Orthorhombic Zr6Cr3Ir2Pt from first principles

Zr6Cr3Ir2Pt was built from Zr2CrPt (P4/mmm; itself a constructed crystal) by replacing 66.7% of the Pt by Ir in an ordered pattern.

How was it computed?
We optimised the atoms and lattice with plane-wave r2SCAN, keeping the symmetry. For comparison we relaxed it with PBEsol and the machine-learned potential PET-OMat-S.

Computing times, on virtual CPUs of a shared AMD EPYC server
Method | k-points | One run
r2SCAN | 7×5×7 | 2.3 min on 2 CPUs
PBEsol | 7×5×7 | 2 min on 1 CPU
PET-OMat-S | n/a | under 1 s on 1 CPU
PBEsol+DMFT (w2dynamics) | 8×6×8 | not given
One run is the wall time to compute the 12-atom cell from scratch, at fixed geometry with those k-points, plus any analysis of its bands, orbitals and charges, which differs between methods. DMFT's k-points and times are for primitive cells, which can have fewer atoms, and one run covers its bands and all the iterations of its loop.

r2SCAN tends to overstate a metal's moments. Bulk Zr6Cr3Ir2Pt was computed with parallel spins. At its relaxed geometry under PBEsol, one antiparallel start ends within 15 meV per magnetic atom, so the true order is left open. That test may not hold for r2SCAN, which finds much larger moments.

Where are the atoms?
The crystal is orthorhombic (Cmmm). Its primitive cell in extended XYZ format, in Å:
12
Lattice="-3.2936 -3.2936 0 0 0 -6.5313 6.5861 -3.2926 0" pbc="T T T"
Cr -1.639 -1.654 0
Cr 1.638 -4.932 0
Cr 1.646 -1.646 0
Zr 3.278 -6.572 -4.908
Zr 3.307 -3.307 -4.908
Zr 0 -3.293 -4.911
Zr 3.278 -6.572 -1.623
Zr 3.307 -3.307 -1.623
Zr 0 -3.293 -1.62
Ir 4.933 -4.933 -3.266
Ir 1.652 -4.946 -3.266
Pt 1.646 -1.646 -3.266

What does the calculation predict?
Method | Formation energy (eV/atom) | Spin moment per atom (μB) | Volume per atom (Å³) | Bulk modulus (GPa)
r2SCAN | −0.421 | 0.25 | 17.71 | n/a
PBEsol | −0.388 | 0.18 | 16.97 | n/a
PET-OMat-S | −0.410 | n/a | 17.59 | 140

It has no band gap in r2SCAN, and the states at the Fermi level are mainly Zr d and Cr d. Dynamical mean-field theory (PBEsol+DMFT in w2dynamics; U = 4.5 eV and J = 0.7 eV on Cr d) describes the paramagnet at 600 K. Such results depend on U and J. The paramagnet is a metal whose quasiparticles are damped, so its mass enhancement is rough. It has a mass enhancement of 1.7 and unscreened d moments of up to 1.1 μB.

What is known of its stability?
At 0 K, r2SCAN finds no imaginary vibration at the zone centre.